Relaxed structures from a DFT study of AlI4 adsorbed on Al/Sc-terminated Al3Sc(111)

They can include metastable forms and reference structures, such as a clean host or a free molecule. Learned potentials proposed many of the starting structures, and made any amorphous part.

A slab (Al49I4Sc16), relaxed in rev-vdW-DF2 with the first 32 atoms held:
69
Lattice="11.5808 0 0 -5.7904 10.0292 0 0 0 27.5" pbc="T T F"
Sc 0 0 6
Al 2.895 0 6
Sc 5.79 0 6
Al 8.686 0 6
Al -1.448 2.507 6
Al 1.448 2.507 6
Al 4.343 2.507 6
Al 7.238 2.507 6
Sc -2.895 5.015 6
Al 0 5.015 6
Sc 2.895 5.015 6
Al 5.79 5.015 6
Al -4.343 7.522 6
Al -1.448 7.522 6
Al 1.448 7.522 6
Al 4.343 7.522 6
Al 1.448 0.836 8.364
Al 4.343 0.836 8.364
Al 7.238 0.836 8.364
Al 10.133 0.836 8.364
Sc 0 3.343 8.364
Al 2.895 3.343 8.364
Sc 5.79 3.343 8.364
Al 8.686 3.343 8.364
Al -1.448 5.85 8.364
Al 1.448 5.85 8.364
Al 4.343 5.85 8.364
Al 7.238 5.85 8.364
Sc -2.895 8.358 8.364
Al 0 8.358 8.364
Sc 2.895 8.358 8.364
Al 5.79 8.358 8.364
Sc 2.893 1.673 10.731
Sc 8.682 1.675 10.708
Sc -0.005 6.688 10.708
Sc 5.786 6.688 10.712
Al -0.015 1.688 10.765
Al 5.801 1.685 10.76
Al -1.418 4.162 10.766
Al 1.426 4.184 10.765
Al 4.352 4.191 10.756
Al 7.2 4.161 10.77
Al -2.899 6.728 10.771
Al 2.892 6.715 10.809
Al -4.349 9.179 10.756
Al -1.454 9.178 10.76
Al 1.462 9.185 10.801
Al 4.316 9.182 10.809
Sc -2.896 5.015 13.05
Al 1.371 2.552 13.081
Al 4.422 2.565 13.065
Al -2.905 9.931 13.064
Sc 0.025 0.017 13.182
Sc 5.759 0.018 13.182
Al -1.448 2.549 13.222
Al 7.244 2.539 13.235
Al -0.036 4.995 13.222
Sc 2.893 4.985 13.182
Al 5.812 4.995 13.224
Al -4.316 7.513 13.224
Al -1.472 7.501 13.235
Al 1.46 7.539 13.252
Al 4.327 7.531 13.27
Al 2.886 10.011 13.252
I 0.707 0.416 16.163
I 5.047 0.433 16.152
I 2.889 4.198 16.163
Al 2.872 1.687 16.928
I 2.878 1.682 19.424

A slab (Al49I4Sc16), relaxed in rev-vdW-DF2 with the first 32 atoms held:
69
Lattice="11.5808 0 0 -5.7904 10.0292 0 0 0 27.5" pbc="T T F"
Sc 0 0 6
Al 2.895 0 6
Sc 5.79 0 6
Al 8.686 0 6
Al -1.448 2.507 6
Al 1.448 2.507 6
Al 4.343 2.507 6
Al 7.238 2.507 6
Sc -2.895 5.015 6
Al 0 5.015 6
Sc 2.895 5.015 6
Al 5.79 5.015 6
Al -4.343 7.522 6
Al -1.448 7.522 6
Al 1.448 7.522 6
Al 4.343 7.522 6
Al 1.448 0.836 8.364
Al 4.343 0.836 8.364
Al 7.238 0.836 8.364
Al 10.133 0.836 8.364
Sc 0 3.343 8.364
Al 2.895 3.343 8.364
Sc 5.79 3.343 8.364
Al 8.686 3.343 8.364
Al -1.448 5.85 8.364
Al 1.448 5.85 8.364
Al 4.343 5.85 8.364
Al 7.238 5.85 8.364
Sc -2.895 8.358 8.364
Al 0 8.358 8.364
Sc 2.895 8.358 8.364
Al 5.79 8.358 8.364
Sc 2.902 1.677 10.72
Al 5.78 1.697 10.738
Sc 0 6.702 10.696
Sc 5.771 6.694 10.725
Al 4.337 9.22 10.742
Al 0.028 1.661 10.752
Sc 8.695 1.7 10.781
Al -1.411 4.187 10.774
Al 1.434 4.176 10.811
Al 4.35 4.17 10.772
Al 7.235 4.184 10.752
Al -2.881 6.683 10.751
Al 2.878 6.715 10.76
Al -4.325 9.189 10.798
Al -1.492 9.173 10.768
Al 1.478 9.192 10.759
Al 4.275 7.632 13.04
Sc -0.021 10.028 13.034
Al -1.304 2.542 13.12
Al 5.85 4.985 13.068
Al -4.286 7.518 13.124
Al 4.367 2.519 13.24
Al 7.134 2.468 13.219
Sc -2.867 5.012 13.157
Al 0.054 5.043 13.215
Sc 2.951 5.071 13.167
Al -1.447 7.547 13.232
Al 1.441 7.579 13.207
Sc -5.787 10.023 13.219
Al -2.877 10.017 13.249
Al 2.833 10.011 13.195
Al 1.479 2.553 13.262
I 8.605 3.398 15.55
Al 6.23 7.865 15.472
I 4.24 5.939 15.833
I 11.003 0.173 16.175
I -3.628 7.311 17.253

A slab (Al49I4Sc16), relaxed in rev-vdW-DF2 with the first 32 atoms held:
69
Lattice="11.5808 0 0 -5.7904 10.0292 0 0 0 27.5" pbc="T T F"
Sc 0 0 6
Al 2.895 0 6
Sc 5.79 0 6
Al 8.686 0 6
Al -1.448 2.507 6
Al 1.448 2.507 6
Al 4.343 2.507 6
Al 7.238 2.507 6
Sc -2.895 5.015 6
Al 0 5.015 6
Sc 2.895 5.015 6
Al 5.79 5.015 6
Al -4.343 7.522 6
Al -1.448 7.522 6
Al 1.448 7.522 6
Al 4.343 7.522 6
Al 1.448 0.836 8.364
Al 4.343 0.836 8.364
Al 7.238 0.836 8.364
Al 10.133 0.836 8.364
Sc 0 3.343 8.364
Al 2.895 3.343 8.364
Sc 5.79 3.343 8.364
Al 8.686 3.343 8.364
Al -1.448 5.85 8.364
Al 1.448 5.85 8.364
Al 4.343 5.85 8.364
Al 7.238 5.85 8.364
Sc -2.895 8.358 8.364
Al 0 8.358 8.364
Sc 2.895 8.358 8.364
Al 5.79 8.358 8.364
Sc 2.89 1.674 10.722
Sc 8.682 1.679 10.71
Sc -0.009 6.686 10.709
Sc 5.79 6.686 10.699
Al 1.442 9.196 10.745
Al 0.005 1.696 10.793
Al 5.781 1.7 10.798
Al -1.42 4.163 10.764
Al 1.428 4.163 10.793
Al 4.353 4.166 10.791
Al 7.198 4.161 10.77
Al -2.9 6.73 10.771
Al 2.894 6.694 10.753
Al -4.327 9.19 10.791
Al -1.477 9.188 10.798
Al 4.335 9.191 10.752
Sc 8.682 5.017 13.057
Al 4.316 7.54 13.081
Al 1.486 7.553 13.065
Al 2.885 9.978 13.064
Al 7.227 2.546 13.231
Al -1.434 2.557 13.209
Al -0.033 4.982 13.213
Al 5.808 4.987 13.214
Sc 2.893 5.052 13.191
Al -4.315 7.521 13.219
Al -1.49 7.512 13.228
Sc 0.024 10.014 13.195
Sc 5.757 10.015 13.191
Al 1.43 2.519 13.271
Al 4.359 2.531 13.255
Al -2.908 10.003 13.255
I 2.86 5.861 16.181
I 0.657 9.627 16.184
I 5.018 9.685 16.179
Al 2.856 8.385 16.929
I 2.859 8.384 19.427

A slab (Al49I4Sc16), relaxed in rev-vdW-DF2 with the first 32 atoms held:
69
Lattice="11.5808 0 0 -5.7904 10.0292 0 0 0 27.5" pbc="T T F"
Sc 0 0 6
Al 2.895 0 6
Sc 5.79 0 6
Al 8.686 0 6
Al -1.448 2.507 6
Al 1.448 2.507 6
Al 4.343 2.507 6
Al 7.238 2.507 6
Sc -2.895 5.015 6
Al 0 5.015 6
Sc 2.895 5.015 6
Al 5.79 5.015 6
Al -4.343 7.522 6
Al -1.448 7.522 6
Al 1.448 7.522 6
Al 4.343 7.522 6
Al 1.448 0.836 8.364
Al 4.343 0.836 8.364
Al 7.238 0.836 8.364
Al 10.133 0.836 8.364
Sc 0 3.343 8.364
Al 2.895 3.343 8.364
Sc 5.79 3.343 8.364
Al 8.686 3.343 8.364
Al -1.448 5.85 8.364
Al 1.448 5.85 8.364
Al 4.343 5.85 8.364
Al 7.238 5.85 8.364
Sc -2.895 8.358 8.364
Al 0 8.358 8.364
Sc 2.895 8.358 8.364
Al 5.79 8.358 8.364
Sc 2.864 1.68 10.748
Sc 8.668 1.683 10.705
Al 1.44 4.213 10.748
Al -2.912 6.699 10.735
Sc 5.802 6.674 10.692
Al -1.453 9.196 10.747
Al -0.022 1.716 10.791
Al 5.767 1.701 10.787
Al 7.187 4.146 10.753
Al -1.428 4.172 10.761
Al 4.336 4.177 10.778
Sc -0.012 6.71 10.775
Al 2.907 6.727 10.796
Al -4.352 9.188 10.754
Al 1.463 9.213 10.752
Al 4.329 9.205 10.765
Sc 8.654 4.985 13.03
Al 1.463 7.529 13.103
Al 4.501 7.518 13.129
Al -2.881 9.985 13.072
Sc 0.004 0.019 13.158
Al 4.359 2.509 13.198
Al 10.091 2.532 13.189
Al 1.415 2.62 13.154
Al 5.811 4.943 13.18
Al -0.062 4.963 13.221
Sc 2.898 5.06 13.216
Al -4.298 7.5 13.161
Al -1.552 7.454 13.227
Sc -0.011 10.006 13.154
Al 2.89 10.001 13.196
Al 7.203 2.507 13.258
Al 3.01 7.182 15.248
I 1.372 0.896 15.539
I -0.655 8.612 15.637
I 2.882 4.751 16.261
I 3.299 8.908 17.055

A slab (Al49I4Sc16), relaxed in rev-vdW-DF2 with the first 32 atoms held:
69
Lattice="11.5808 0 0 -5.7904 10.0292 0 0 0 27.5" pbc="T T F"
Sc 0 0 6
Al 2.895 0 6
Sc 5.79 0 6
Al 8.686 0 6
Al -1.448 2.507 6
Al 1.448 2.507 6
Al 4.343 2.507 6
Al 7.238 2.507 6
Sc -2.895 5.015 6
Al 0 5.015 6
Sc 2.895 5.015 6
Al 5.79 5.015 6
Al -4.343 7.522 6
Al -1.448 7.522 6
Al 1.448 7.522 6
Al 4.343 7.522 6
Al 1.448 0.836 8.364
Al 4.343 0.836 8.364
Al 7.238 0.836 8.364
Al 10.133 0.836 8.364
Sc 0 3.343 8.364
Al 2.895 3.343 8.364
Sc 5.79 3.343 8.364
Al 8.686 3.343 8.364
Al -1.448 5.85 8.364
Al 1.448 5.85 8.364
Al 4.343 5.85 8.364
Al 7.238 5.85 8.364
Sc -2.895 8.358 8.364
Al 0 8.358 8.364
Sc 2.895 8.358 8.364
Al 5.79 8.358 8.364
Sc 2.917 1.678 10.7
Al -1.427 4.195 10.712
Al 7.213 4.168 10.745
Al -2.891 6.725 10.727
Sc -0.017 6.686 10.715
Sc 5.802 6.697 10.749
Al 1.456 9.187 10.739
Al 4.349 9.226 10.74
Al 0.02 1.688 10.837
Al 5.8 1.715 10.772
Sc 8.697 1.685 10.768
Al 1.448 4.182 10.774
Al 4.364 4.181 10.767
Al 2.873 6.717 10.778
Al -4.339 9.216 10.808
Al -1.488 9.174 10.78
Sc -2.885 5.029 13.007
Al 4.289 7.529 12.992
Al 1.472 2.531 13.133
Al 2.819 9.937 13.126
Sc -0.003 10.019 13.07
Al 4.409 2.497 13.191
Al -1.442 2.621 13.191
Al -0.009 4.979 13.202
Sc 2.922 5.024 13.183
Al 5.844 4.961 13.167
Al -4.271 7.497 13.205
Al 1.391 7.511 13.248
Al -2.888 10.017 13.249
Al 7.228 2.519 13.266
Al -1.48 7.535 13.255
Sc 5.767 10.012 13.332
Al 3.412 7.029 15.398
I 10.523 1.505 15.654
I 6.023 7.885 15.948
I 3.212 4.544 16.211
I 1.934 8.504 16.853
